Relaxed structures from a DFT study of the etch step (*N)3Si(NH2) + HF(g) + NH3(g) → (*N)3SiF + NH3(g) + NH3(g) (HF replacing NH2, with NH3 as the proton's relay) on amorphous Si3N4 with 4.3 NH2 and 4.3 NH per nm²

They can include metastable forms, forms that only their symmetry keeps from distorting, and reference structures, such as a clean host or a free molecule. Many lattices were held, and may come from another functional. Learned potentials proposed many of the starting structures, and made any amorphous part.

A slab (1 F, 26 H, 45 N and 31 Si atoms), relaxed in r2SCAN+rVV10 with the first 39 atoms held:
103
Lattice="10.7284 0 0 0.5929 10.8538 0 0 0 22.5" pbc="T T F"
H 2.188 4.547 6
H 5.754 2.33 6.18
H 10.494 4.261 6.169
H 3.997 7.335 6.398
H 6.981 8.052 6.418
H 3.483 2.948 6.589
H 6.258 10.457 6.727
H 5.228 4.859 6.786
Si 1.007 4.577 6.898
H 1.956 8.568 7.009
H 10.335 1.802 7.179
N 3.734 6.919 7.282
Si 5.192 1.868 7.478
N 3.711 2.662 7.536
N 8.811 6.255 7.483
H 2.967 10.382 7.474
N 5.474 0.144 7.553
H 8.732 0.884 7.606
H 11.187 8.916 7.608
N 0.959 6.191 7.706
Si 7.428 7.49 7.714
N 8.138 0.096 7.828
Si 4.791 5.75 7.882
Si 2.231 7.385 7.867
N 10.335 8.554 8.019
N 1.193 3.546 8.275
Si 10.277 6.88 8.401
N 3.258 10.443 8.433
Si 10.619 2.415 8.501
N 6.178 6.616 8.522
Si 6.697 0.455 8.707
N 6.376 2.136 8.839
Si 2.889 3.427 8.774
Si 9.291 9.658 8.783
Si 8.696 4.95 8.914
N 7.897 8.588 8.904
N 9.094 3.269 8.985
N 3.942 4.813 9.137
N 2.371 7.853 9.543
Si 2.262 0.794 9.617
N 0.541 1.138 9.56
Si 3.484 9.263 9.632
Si 7.497 3.029 9.839
N 9.798 5.963 9.782
N 7.275 4.742 9.895
N 3.082 2.259 9.994
N 4.979 8.627 9.995
Si 6.637 8.921 10.038
Si 6.425 6.202 10.215
N 7.104 10.533 10.344
N 9.649 10.519 10.314
Si 3.932 5.09 10.826
N 3.424 10.561 10.812
Si 10.53 0.267 10.9
Si 1.962 7.071 11.103
N 7.03 7.595 11.101
N 5.014 6.284 11.248
N 2.306 5.342 11.29
Si 10.027 5.754 11.441
N 7.792 2.458 11.459
Si 8.429 10.334 11.509
Si 3.657 2.445 11.619
N 4.643 3.785 11.597
Si 4.702 7.946 11.612
N 0.963 9.683 11.62
N 11.104 7.054 11.735
N 10.507 4.114 11.794
N 3.036 7.991 12.137
N 4.735 1.267 12.253
N 10.493 1.358 12.265
Si 9.439 2.755 12.273
Si 1.432 4.226 12.308
Si 4.369 10.703 12.273
Si 10.641 8.566 12.423
N 8.963 8.859 12.371
H 5.108 4 12.478
N 8.727 6.031 12.514
Si 7.915 7.516 12.544
Si 6.453 1.769 12.55
N 2.207 2.702 12.554
N 5.255 9.276 12.59
Si 2.136 9.351 12.848
N 7.389 0.383 12.895
H 8.512 5.313 13.195
Si 1.276 1.392 13.259
N 2.931 10.818 13.327
H 5.778 9.121 13.447
H 7.91 10.686 13.739
N 6.222 2.889 13.824
F 1.358 4.868 13.796
N 9.075 3.183 13.925
N 0.869 8.757 13.875
N 7.029 7.64 14.032
H 7.053 3.314 14.22
H 6.373 6.894 14.239
H 9.796 3.784 14.309
H 8.999 2.377 14.539
H 5.491 2.703 14.496
H 1.002 7.999 14.532
H 7.614 7.787 14.846
N 0.865 1.699 14.898
H 0.856 2.657 15.219
H 1.393 1.13 15.547

A slab (1 F, 26 H, 45 N and 31 Si atoms), relaxed in r2SCAN+rVV10 with the first 39 atoms held:
103
Lattice="10.7284 0 0 0.5929 10.8538 0 0 0 22.5" pbc="T T F"
H 2.188 4.547 6
H 5.754 2.33 6.18
H 10.494 4.261 6.169
H 3.997 7.335 6.398
H 6.981 8.052 6.418
H 3.483 2.948 6.589
H 6.258 10.457 6.727
H 5.228 4.859 6.786
Si 1.007 4.577 6.898
H 1.956 8.568 7.009
H 10.335 1.802 7.179
N 3.734 6.919 7.282
Si 5.192 1.868 7.478
N 3.711 2.662 7.536
N 8.811 6.255 7.483
H 2.967 10.382 7.474
N 5.474 0.144 7.553
H 8.732 0.884 7.606
H 11.187 8.916 7.608
N 0.959 6.191 7.706
Si 7.428 7.49 7.714
N 8.138 0.096 7.828
Si 4.791 5.75 7.882
Si 2.231 7.385 7.867
N 10.335 8.554 8.019
N 1.193 3.546 8.275
Si 10.277 6.88 8.401
N 3.258 10.443 8.433
Si 10.619 2.415 8.501
N 6.178 6.616 8.522
Si 6.697 0.455 8.707
N 6.376 2.136 8.839
Si 2.889 3.427 8.774
Si 9.291 9.658 8.783
Si 8.696 4.95 8.914
N 7.897 8.588 8.904
N 9.094 3.269 8.985
N 3.942 4.813 9.137
N 2.371 7.853 9.543
Si 2.26 0.793 9.617
N 0.539 1.139 9.561
Si 3.486 9.261 9.629
Si 7.496 3.03 9.838
N 9.802 5.958 9.785
N 7.274 4.741 9.891
N 3.074 2.262 9.999
N 4.981 8.626 9.996
Si 6.639 8.918 10.04
Si 6.427 6.202 10.216
N 7.101 10.532 10.344
N 9.644 10.523 10.314
Si 3.929 5.095 10.823
N 3.428 10.559 10.807
Si 10.524 0.27 10.898
Si 1.963 7.073 11.105
N 7.039 7.592 11.099
N 5.014 6.286 11.25
N 2.306 5.345 11.287
Si 10.031 5.753 11.448
N 7.786 2.459 11.459
Si 8.425 10.338 11.51
Si 3.66 2.45 11.618
N 4.647 3.788 11.587
Si 4.699 7.948 11.613
N 0.963 9.689 11.614
N 11.104 7.06 11.739
N 10.519 4.117 11.828
N 3.034 7.997 12.14
N 4.737 1.269 12.245
N 10.487 1.361 12.269
Si 9.426 2.768 12.286
Si 1.444 4.244 12.34
Si 4.372 10.705 12.265
Si 10.64 8.574 12.421
N 8.961 8.865 12.374
Si 6.447 1.773 12.542
H 5.105 4.008 12.468
N 8.719 6.021 12.508
Si 7.921 7.511 12.544
N 2.231 2.717 12.583
N 5.261 9.279 12.587
Si 2.138 9.365 12.843
N 7.384 0.389 12.898
Si 1.274 1.411 13.233
H 8.615 5.341 13.255
N 2.935 10.835 13.311
H 5.763 9.115 13.455
H 7.854 10.669 13.722
N 6.193 2.881 13.822
F 1.417 4.935 13.795
N 9.008 3.199 13.918
N 0.865 8.781 13.876
N 7.04 7.642 14.037
H 6.945 3.449 14.187
H 6.42 6.873 14.267
H 8.586 2.421 14.419
H 5.413 2.751 14.447
H 9.874 3.398 14.419
H 1.002 8.023 14.533
N 0.795 1.883 14.818
H 7.63 7.826 14.841
H 0.195 1.222 15.298
H 1.574 2.113 15.424

A slab (1 F, 32 H, 47 N and 31 Si atoms), relaxed in r2SCAN+rVV10 with the first 39 atoms held:
111
Lattice="10.7284 0 0 0.5929 10.8538 0 0 0 25" pbc="T T F"
H 2.188 4.547 6
H 5.754 2.33 6.18
H 10.494 4.261 6.169
H 3.997 7.335 6.398
H 6.981 8.052 6.418
H 3.483 2.948 6.589
H 6.258 10.457 6.727
H 5.228 4.859 6.786
Si 1.007 4.577 6.898
H 1.956 8.568 7.009
H 10.335 1.802 7.179
N 3.734 6.919 7.282
Si 5.192 1.868 7.478
N 3.711 2.662 7.536
N 8.811 6.255 7.483
H 2.967 10.382 7.474
N 5.474 0.144 7.553
H 8.732 0.884 7.606
H 11.187 8.916 7.608
N 0.959 6.191 7.706
Si 7.428 7.49 7.714
N 8.138 0.096 7.828
Si 4.791 5.75 7.882
Si 2.231 7.385 7.867
N 10.335 8.554 8.019
N 1.193 3.546 8.275
Si 10.277 6.88 8.401
N 3.258 10.443 8.433
Si 10.619 2.415 8.501
N 6.178 6.616 8.522
Si 6.697 0.455 8.707
N 6.376 2.136 8.839
Si 2.889 3.427 8.774
Si 9.291 9.658 8.783
Si 8.696 4.95 8.914
N 7.897 8.588 8.904
N 9.094 3.269 8.985
N 3.942 4.813 9.137
N 2.371 7.853 9.543
Si 2.267 0.797 9.617
N 0.544 1.139 9.56
Si 3.485 9.26 9.629
Si 7.499 3.026 9.84
N 9.796 5.97 9.783
N 7.276 4.741 9.898
N 3.085 2.263 10.001
N 4.979 8.625 9.995
Si 6.637 8.919 10.037
Si 6.421 6.199 10.215
N 7.1 10.532 10.344
N 9.646 10.523 10.313
Si 3.918 5.092 10.823
N 3.43 10.56 10.808
Si 10.528 0.268 10.894
Si 1.966 7.063 11.104
N 7.026 7.592 11.103
N 5.009 6.281 11.246
N 2.298 5.338 11.289
Si 10.032 5.75 11.438
N 7.8 2.448 11.452
Si 8.425 10.344 11.507
Si 3.655 2.452 11.629
N 4.646 3.793 11.61
Si 4.703 7.943 11.612
N 0.964 9.681 11.605
N 10.513 4.114 11.784
N 11.109 7.053 11.752
N 3.035 7.991 12.14
N 4.734 1.273 12.26
N 10.492 1.355 12.266
Si 9.441 2.767 12.262
Si 4.377 10.704 12.264
Si 1.425 4.246 12.385
Si 10.636 8.575 12.414
N 8.96 8.863 12.366
H 5.004 4.093 12.511
N 8.745 6.041 12.527
Si 7.916 7.516 12.543
Si 6.452 1.778 12.565
N 2.22 2.704 12.578
N 5.257 9.276 12.589
Si 2.141 9.359 12.832
N 7.391 0.389 12.897
Si 1.286 1.396 13.234
H 8.507 5.296 13.173
N 2.936 10.82 13.315
H 5.797 9.125 13.436
H 7.881 10.678 13.73
N 6.271 2.789 13.925
N 9.061 3.247 13.89
N 0.857 8.804 13.872
N 1.299 4.821 14.015
N 7.023 7.643 14.03
H 7.031 3.428 14.128
H 0.878 5.74 14.101
H 5.383 3.192 14.195
H 6.328 6.924 14.209
H 9.841 3.754 14.302
H 8.764 2.513 14.523
H 2.2 4.821 14.499
H 0.982 8.103 14.59
H 7.622 7.706 14.845
N 0.963 1.743 14.901
F 4.037 4.358 15.01
H 0.671 2.699 15.079
H 0.331 1.091 15.351
H 4.361 1.515 15.356
H 3.873 3.367 15.449
H 2.745 1.81 15.627
N 3.709 2.107 15.865
H 3.872 1.975 16.856

A slab (1 F, 32 H, 47 N and 31 Si atoms), relaxed in r2SCAN+rVV10 with the first 39 atoms held:
111
Lattice="10.7284 0 0 0.5929 10.8538 0 0 0 25" pbc="T T F"
H 2.188 4.547 6
H 5.754 2.33 6.18
H 10.494 4.261 6.169
H 3.997 7.335 6.398
H 6.981 8.052 6.418
H 3.483 2.948 6.589
H 6.258 10.457 6.727
H 5.228 4.859 6.786
Si 1.007 4.577 6.898
H 1.956 8.568 7.009
H 10.335 1.802 7.179
N 3.734 6.919 7.282
Si 5.192 1.868 7.478
N 3.711 2.662 7.536
N 8.811 6.255 7.483
H 2.967 10.382 7.474
N 5.474 0.144 7.553
H 8.732 0.884 7.606
H 11.187 8.916 7.608
N 0.959 6.191 7.706
Si 7.428 7.49 7.714
N 8.138 0.096 7.828
Si 4.791 5.75 7.882
Si 2.231 7.385 7.867
N 10.335 8.554 8.019
N 1.193 3.546 8.275
Si 10.277 6.88 8.401
N 3.258 10.443 8.433
Si 10.619 2.415 8.501
N 6.178 6.616 8.522
Si 6.697 0.455 8.707
N 6.376 2.136 8.839
Si 2.889 3.427 8.774
Si 9.291 9.658 8.783
Si 8.696 4.95 8.914
N 7.897 8.588 8.904
N 9.094 3.269 8.985
N 3.942 4.813 9.137
N 2.371 7.853 9.543
N 0.534 1.126 9.549
Si 2.258 0.794 9.618
Si 3.488 9.26 9.625
Si 7.498 3.03 9.841
N 9.814 5.947 9.782
N 7.276 4.742 9.896
N 3.054 2.266 10.014
N 4.98 8.62 9.998
Si 6.639 8.912 10.039
Si 6.419 6.195 10.212
N 7.095 10.529 10.343
N 9.638 10.514 10.317
Si 3.901 5.104 10.823
N 3.428 10.554 10.806
Si 10.519 0.268 10.886
Si 1.958 7.079 11.088
N 7.045 7.578 11.091
N 2.27 5.371 11.254
N 5.014 6.278 11.251
Si 10.087 5.716 11.437
N 7.799 2.478 11.465
Si 8.415 10.344 11.512
Si 3.62 2.452 11.648
N 4.619 3.787 11.591
Si 4.695 7.939 11.612
N 0.968 9.686 11.602
N 11.104 7.076 11.739
N 10.607 4.12 11.874
N 3.031 7.993 12.142
N 4.734 1.273 12.238
N 10.475 1.349 12.251
Si 9.484 2.798 12.264
Si 4.389 10.702 12.254
Si 10.63 8.589 12.408
N 8.952 8.867 12.382
Si 6.443 1.79 12.539
H 4.958 4.082 12.499
N 8.797 6.04 12.54
Si 7.93 7.5 12.528
N 2.198 2.682 12.647
Si 1.626 4.364 12.588
N 5.271 9.271 12.58
Si 2.15 9.367 12.826
N 7.374 0.399 12.894
H 8.448 5.255 13.081
Si 1.252 1.361 13.219
N 2.958 10.818 13.313
H 5.777 9.122 13.447
F 2.99 4.813 13.603
H 7.824 10.679 13.714
N 6.199 2.805 13.901
N 9.015 3.178 13.907
N 0.857 8.825 13.864
H 10.499 5.39 14.014
H 1.177 6.244 14.004
N 7.004 7.586 14.004
H 6.814 3.57 14.129
N 0.786 5.302 14.068
H 6.267 6.896 14.11
H 5.264 2.91 14.266
H 8.435 2.474 14.355
H 9.832 3.295 14.5
H 0.927 8.245 14.687
H 7.574 7.57 14.842
N 0.711 1.571 14.868
H 10.493 1.223 14.988
H 1.098 4.918 14.994
H 1.305 1.014 15.476
H 2.872 4.136 15.884
H 1.586 3.135 16.027
N 1.957 4.042 16.312
H 2.064 4.053 17.318

A slab (1 F, 32 H, 47 N and 31 Si atoms), relaxed in r2SCAN+rVV10 with the first 39 atoms held:
111
Lattice="10.7284 0 0 0.5929 10.8538 0 0 0 25" pbc="T T F"
H 2.188 4.547 6
H 5.754 2.33 6.18
H 10.494 4.261 6.169
H 3.997 7.335 6.398
H 6.981 8.052 6.418
H 3.483 2.948 6.589
H 6.258 10.457 6.727
H 5.228 4.859 6.786
Si 1.007 4.577 6.898
H 1.956 8.568 7.009
H 10.335 1.802 7.179
N 3.734 6.919 7.282
Si 5.192 1.868 7.478
N 3.711 2.662 7.536
N 8.811 6.255 7.483
H 2.967 10.382 7.474
N 5.474 0.144 7.553
H 8.732 0.884 7.606
H 11.187 8.916 7.608
N 0.959 6.191 7.706
Si 7.428 7.49 7.714
N 8.138 0.096 7.828
Si 4.791 5.75 7.882
Si 2.231 7.385 7.867
N 10.335 8.554 8.019
N 1.193 3.546 8.275
Si 10.277 6.88 8.401
N 3.258 10.443 8.433
Si 10.619 2.415 8.501
N 6.178 6.616 8.522
Si 6.697 0.455 8.707
N 6.376 2.136 8.839
Si 2.889 3.427 8.774
Si 9.291 9.658 8.783
Si 8.696 4.95 8.914
N 7.897 8.588 8.904
N 9.094 3.269 8.985
N 3.942 4.813 9.137
N 2.371 7.853 9.543
N 0.533 1.126 9.549
Si 2.257 0.794 9.618
Si 3.488 9.26 9.625
Si 7.498 3.03 9.84
N 9.814 5.947 9.782
N 7.275 4.742 9.893
N 3.054 2.266 10.014
N 4.98 8.619 9.998
Si 6.639 8.912 10.04
Si 6.42 6.195 10.212
N 7.095 10.529 10.342
N 9.637 10.514 10.317
Si 3.902 5.104 10.822
N 3.428 10.554 10.806
Si 10.518 0.268 10.887
Si 1.959 7.079 11.088
N 7.045 7.578 11.091
N 2.27 5.37 11.254
N 5.014 6.278 11.251
Si 10.087 5.716 11.437
N 7.799 2.48 11.465
Si 8.415 10.344 11.511
Si 3.62 2.451 11.647
N 4.619 3.786 11.59
Si 4.695 7.938 11.613
N 0.968 9.685 11.601
N 11.105 7.075 11.741
N 10.608 4.119 11.875
N 3.031 7.994 12.142
N 4.734 1.273 12.237
N 10.475 1.349 12.252
Si 9.484 2.799 12.265
Si 4.389 10.702 12.254
Si 10.63 8.589 12.408
N 8.952 8.867 12.38
Si 6.444 1.791 12.538
H 4.954 4.083 12.499
N 8.795 6.038 12.538
Si 7.93 7.499 12.529
N 2.2 2.682 12.649
Si 1.627 4.361 12.587
N 5.272 9.27 12.578
Si 2.149 9.367 12.825
N 7.373 0.399 12.893
H 8.459 5.257 13.094
Si 1.252 1.361 13.219
N 2.957 10.818 13.313
H 5.777 9.121 13.446
F 2.993 4.814 13.601
H 7.827 10.683 13.716
N 6.199 2.805 13.902
N 9.017 3.183 13.909
N 0.855 8.827 13.864
H 10.497 5.353 14.031
H 1.151 6.241 13.993
N 7.009 7.59 14.006
H 6.8 3.584 14.119
N 0.786 5.29 14.073
H 6.277 6.897 14.127
H 5.262 2.905 14.263
H 8.418 2.492 14.354
H 9.836 3.273 14.503
H 0.924 8.247 14.687
H 7.58 7.596 14.843
N 0.711 1.575 14.868
H 10.499 1.213 14.99
H 1.118 4.921 14.997
H 1.311 1.027 15.479
H 2.896 4.119 15.823
H 1.609 3.132 16.049
N 2.004 4.039 16.301
H 2.163 4.065 17.301

A slab (1 F, 32 H, 47 N and 31 Si atoms), relaxed in r2SCAN+rVV10 with the first 39 atoms held:
111
Lattice="10.7284 0 0 0.5929 10.8538 0 0 0 25" pbc="T T F"
H 2.188 4.547 6
H 5.754 2.33 6.18
H 10.494 4.261 6.169
H 3.997 7.335 6.398
H 6.981 8.052 6.418
H 3.483 2.948 6.589
H 6.258 10.457 6.727
H 5.228 4.859 6.786
Si 1.007 4.577 6.898
H 1.956 8.568 7.009
H 10.335 1.802 7.179
N 3.734 6.919 7.282
Si 5.192 1.868 7.478
N 3.711 2.662 7.536
N 8.811 6.255 7.483
H 2.967 10.382 7.474
N 5.474 0.144 7.553
H 8.732 0.884 7.606
H 11.187 8.916 7.608
N 0.959 6.191 7.706
Si 7.428 7.49 7.714
N 8.138 0.096 7.828
Si 4.791 5.75 7.882
Si 2.231 7.385 7.867
N 10.335 8.554 8.019
N 1.193 3.546 8.275
Si 10.277 6.88 8.401
N 3.258 10.443 8.433
Si 10.619 2.415 8.501
N 6.178 6.616 8.522
Si 6.697 0.455 8.707
N 6.376 2.136 8.839
Si 2.889 3.427 8.774
Si 9.291 9.658 8.783
Si 8.696 4.95 8.914
N 7.897 8.588 8.904
N 9.094 3.269 8.985
N 3.942 4.813 9.137
N 2.371 7.853 9.543
Si 2.259 0.794 9.616
N 0.539 1.137 9.557
Si 3.485 9.261 9.629
Si 7.497 3.028 9.841
N 9.802 5.958 9.786
N 7.276 4.742 9.896
N 3.072 2.261 9.998
N 4.979 8.626 9.996
Si 6.638 8.92 10.038
Si 6.425 6.201 10.216
N 7.1 10.533 10.344
N 9.644 10.522 10.316
Si 3.923 5.095 10.822
N 3.423 10.558 10.808
Si 10.523 0.276 10.899
Si 1.958 7.072 11.101
N 7.035 7.593 11.098
N 5.012 6.284 11.248
N 2.294 5.342 11.267
N 7.784 2.457 11.46
Si 10.026 5.761 11.451
Si 8.423 10.347 11.512
Si 3.646 2.448 11.623
N 4.625 3.791 11.6
Si 4.698 7.946 11.611
N 0.96 9.694 11.622
N 11.1 7.066 11.74
N 10.504 4.13 11.848
N 3.033 7.991 12.138
N 4.732 1.269 12.242
N 10.486 1.368 12.259
Si 9.432 2.765 12.308
Si 1.439 4.236 12.322
Si 4.373 10.704 12.264
Si 10.638 8.58 12.425
N 8.957 8.872 12.38
Si 6.443 1.779 12.545
H 5.098 4.006 12.475
N 8.727 6.044 12.523
Si 7.912 7.526 12.545
N 2.203 2.704 12.573
N 5.262 9.277 12.584
Si 2.14 9.36 12.842
N 7.379 0.394 12.903
H 8.525 5.329 13.211
Si 1.27 1.384 13.256
N 2.943 10.823 13.319
H 5.751 9.119 13.46
H 7.844 10.669 13.722
N 6.167 2.886 13.825
F 1.46 4.947 13.772
N 9.03 3.127 13.936
N 0.87 8.772 13.88
N 7.024 7.638 14.038
H 6.949 3.379 14.233
H 6.371 6.885 14.23
H 8.656 2.38 14.505
H 5.391 2.729 14.451
H 9.49 3.848 14.508
H 1.017 8.013 14.533
H 7.622 7.751 14.849
N 0.892 1.66 14.908
H 10.284 6.006 14.973
H 10.741 2.117 15.107
H 1.002 0.837 15.485
N 10.111 5.307 15.688
H 1.962 3.307 15.93
H 2.761 4.725 15.856
H 0.299 5.028 16.055
H 9.608 5.76 16.443
N 2.179 4.154 16.46
H 2.742 3.881 17.259

A slab (1 F, 32 H, 47 N and 31 Si atoms), relaxed in r2SCAN+rVV10 with the first 39 atoms held:
111
Lattice="10.7284 0 0 0.5929 10.8538 0 0 0 25" pbc="T T F"
H 2.188 4.547 6
H 5.754 2.33 6.18
H 10.494 4.261 6.169
H 3.997 7.335 6.398
H 6.981 8.052 6.418
H 3.483 2.948 6.589
H 6.258 10.457 6.727
H 5.228 4.859 6.786
Si 1.007 4.577 6.898
H 1.956 8.568 7.009
H 10.335 1.802 7.179
N 3.734 6.919 7.282
Si 5.192 1.868 7.478
N 3.711 2.662 7.536
N 8.811 6.255 7.483
H 2.967 10.382 7.474
N 5.474 0.144 7.553
H 8.732 0.884 7.606
H 11.187 8.916 7.608
N 0.959 6.191 7.706
Si 7.428 7.49 7.714
N 8.138 0.096 7.828
Si 4.791 5.75 7.882
Si 2.231 7.385 7.867
N 10.335 8.554 8.019
N 1.193 3.546 8.275
Si 10.277 6.88 8.401
N 3.258 10.443 8.433
Si 10.619 2.415 8.501
N 6.178 6.616 8.522
Si 6.697 0.455 8.707
N 6.376 2.136 8.839
Si 2.889 3.427 8.774
Si 9.291 9.658 8.783
Si 8.696 4.95 8.914
N 7.897 8.588 8.904
N 9.094 3.269 8.985
N 3.942 4.813 9.137
N 2.371 7.853 9.543
Si 2.265 0.793 9.617
N 0.546 1.147 9.567
Si 3.487 9.262 9.629
Si 7.492 3.031 9.843
N 9.8 5.964 9.79
N 7.276 4.746 9.897
N 3.093 2.254 9.984
N 4.979 8.626 9.988
Si 6.636 8.925 10.036
Si 6.421 6.205 10.222
N 7.101 10.535 10.338
N 9.644 10.542 10.304
Si 3.926 5.09 10.819
N 3.425 10.555 10.811
Si 10.524 0.273 10.894
Si 1.968 7.073 11.096
N 6.995 7.611 11.128
N 5.004 6.281 11.242
N 2.302 5.344 11.277
N 7.775 2.461 11.465
Si 10.021 5.756 11.456
Si 8.426 10.349 11.501
Si 3.662 2.441 11.607
N 4.64 3.788 11.597
Si 4.729 7.946 11.614
N 0.97 9.678 11.585
N 10.503 4.114 11.838
N 0.389 7.048 11.758
N 3.04 7.988 12.145
N 4.732 1.263 12.239
N 10.472 1.35 12.276
Si 9.404 2.758 12.292
Si 1.441 4.231 12.322
N 8.975 8.865 12.32
Si 4.369 10.706 12.274
Si 10.64 8.578 12.399
N 2.208 2.692 12.521
H 5.064 4.031 12.487
N 8.723 6.05 12.525
Si 6.433 1.774 12.566
Si 7.912 7.539 12.566
N 5.232 9.278 12.612
Si 2.14 9.376 12.824
N 7.367 0.379 12.892
Si 1.267 1.414 13.218
H 8.565 5.34 13.236
N 2.923 10.84 13.313
H 5.887 9.171 13.385
H 7.872 10.671 13.728
N 6.175 2.825 13.882
N 8.983 3.185 13.919
N 1.57 4.953 13.947
H 1.56 5.97 13.913
N 0.854 8.82 13.857
H 6.807 3.57 14.134
H 3.802 6.996 14.136
N 7.089 7.765 14.051
H 5.268 2.905 14.323
H 6.244 7.242 14.325
H 8.384 2.51 14.386
H 9.844 3.208 14.467
H 2.74 4.373 14.605
H 0.823 4.658 14.571
H 0.934 8.18 14.634
N 0.841 1.966 14.802
N 4.439 6.754 14.893
H 7.699 7.873 14.852
F 3.526 3.923 15.106
H 4.224 5.801 15.182
H 0.249 1.332 15.328
H 1.668 2.171 15.358
H 4.223 7.372 15.668

A slab (1 F, 32 H, 47 N and 31 Si atoms), relaxed in r2SCAN+rVV10 with the first 39 atoms held:
111
Lattice="10.7284 0 0 0.5929 10.8538 0 0 0 25" pbc="T T F"
H 2.188 4.547 6
H 5.754 2.33 6.18
H 10.494 4.261 6.169
H 3.997 7.335 6.398
H 6.981 8.052 6.418
H 3.483 2.948 6.589
H 6.258 10.457 6.727
H 5.228 4.859 6.786
Si 1.007 4.577 6.898
H 1.956 8.568 7.009
H 10.335 1.802 7.179
N 3.734 6.919 7.282
Si 5.192 1.868 7.478
N 3.711 2.662 7.536
N 8.811 6.255 7.483
H 2.967 10.382 7.474
N 5.474 0.144 7.553
H 8.732 0.884 7.606
H 11.187 8.916 7.608
N 0.959 6.191 7.706
Si 7.428 7.49 7.714
N 8.138 0.096 7.828
Si 4.791 5.75 7.882
Si 2.231 7.385 7.867
N 10.335 8.554 8.019
N 1.193 3.546 8.275
Si 10.277 6.88 8.401
N 3.258 10.443 8.433
Si 10.619 2.415 8.501
N 6.178 6.616 8.522
Si 6.697 0.455 8.707
N 6.376 2.136 8.839
Si 2.889 3.427 8.774
Si 9.291 9.658 8.783
Si 8.696 4.95 8.914
N 7.897 8.588 8.904
N 9.094 3.269 8.985
N 3.942 4.813 9.137
N 2.371 7.853 9.543
Si 2.252 0.795 9.614
N 0.533 1.137 9.563
Si 3.482 9.263 9.636
Si 7.494 3.032 9.839
N 9.809 5.957 9.786
N 7.27 4.742 9.882
N 3.075 2.259 9.994
N 4.981 8.652 10.039
Si 6.646 8.908 10.042
Si 6.427 6.204 10.22
N 7.096 10.527 10.346
N 9.635 10.519 10.318
Si 3.923 5.102 10.818
N 3.398 10.561 10.812
Si 10.515 0.265 10.899
Si 1.951 7.075 11.105
N 7.051 7.585 11.088
N 5.006 6.292 11.238
N 2.292 5.348 11.262
N 7.784 2.467 11.46
Si 10.016 5.747 11.451
Si 8.413 10.331 11.517
Si 3.664 2.445 11.61
N 4.634 3.799 11.607
Si 4.698 7.944 11.639
N 0.944 9.673 11.612
N 10.522 4.115 11.846
N 11.099 7.049 11.78
N 4.737 1.256 12.218
N 3.02 7.987 12.155
N 10.482 1.358 12.269
Si 9.414 2.766 12.288
Si 1.458 4.239 12.335
Si 4.372 10.696 12.253
Si 10.608 8.576 12.437
N 8.93 8.857 12.384
H 4.984 4.09 12.515
N 8.689 5.993 12.488
Si 6.441 1.776 12.552
N 2.23 2.697 12.57
Si 7.89 7.489 12.572
N 5.247 9.261 12.663
Si 2.126 9.367 12.833
N 7.39 0.4 12.895
Si 1.269 1.4 13.219
H 8.63 5.336 13.261
N 2.936 10.827 13.319
H 5.107 9.054 13.661
H 7.855 10.689 13.724
N 6.194 2.8 13.898
N 8.988 3.202 13.911
N 1.626 4.986 13.941
N 0.845 8.822 13.882
H 1.173 5.896 13.989
H 6.801 3.583 14.092
N 7.11 7.423 14.091
H 3.055 5.178 14.23
H 5.266 2.935 14.27
H 6.568 6.592 14.295
H 8.417 2.525 14.409
F 4.06 5.306 14.434
H 9.83 3.34 14.462
H 6.629 8.218 14.482
H 1.247 4.388 14.674
H 0.922 8.178 14.657
N 0.8 1.877 14.821
H 4.05 7.316 15.046
H 10.753 1.336 15.19
N 4.313 8.234 15.409
H 1.568 1.803 15.481
H 3.473 8.801 15.475
H 4.639 8.086 16.358
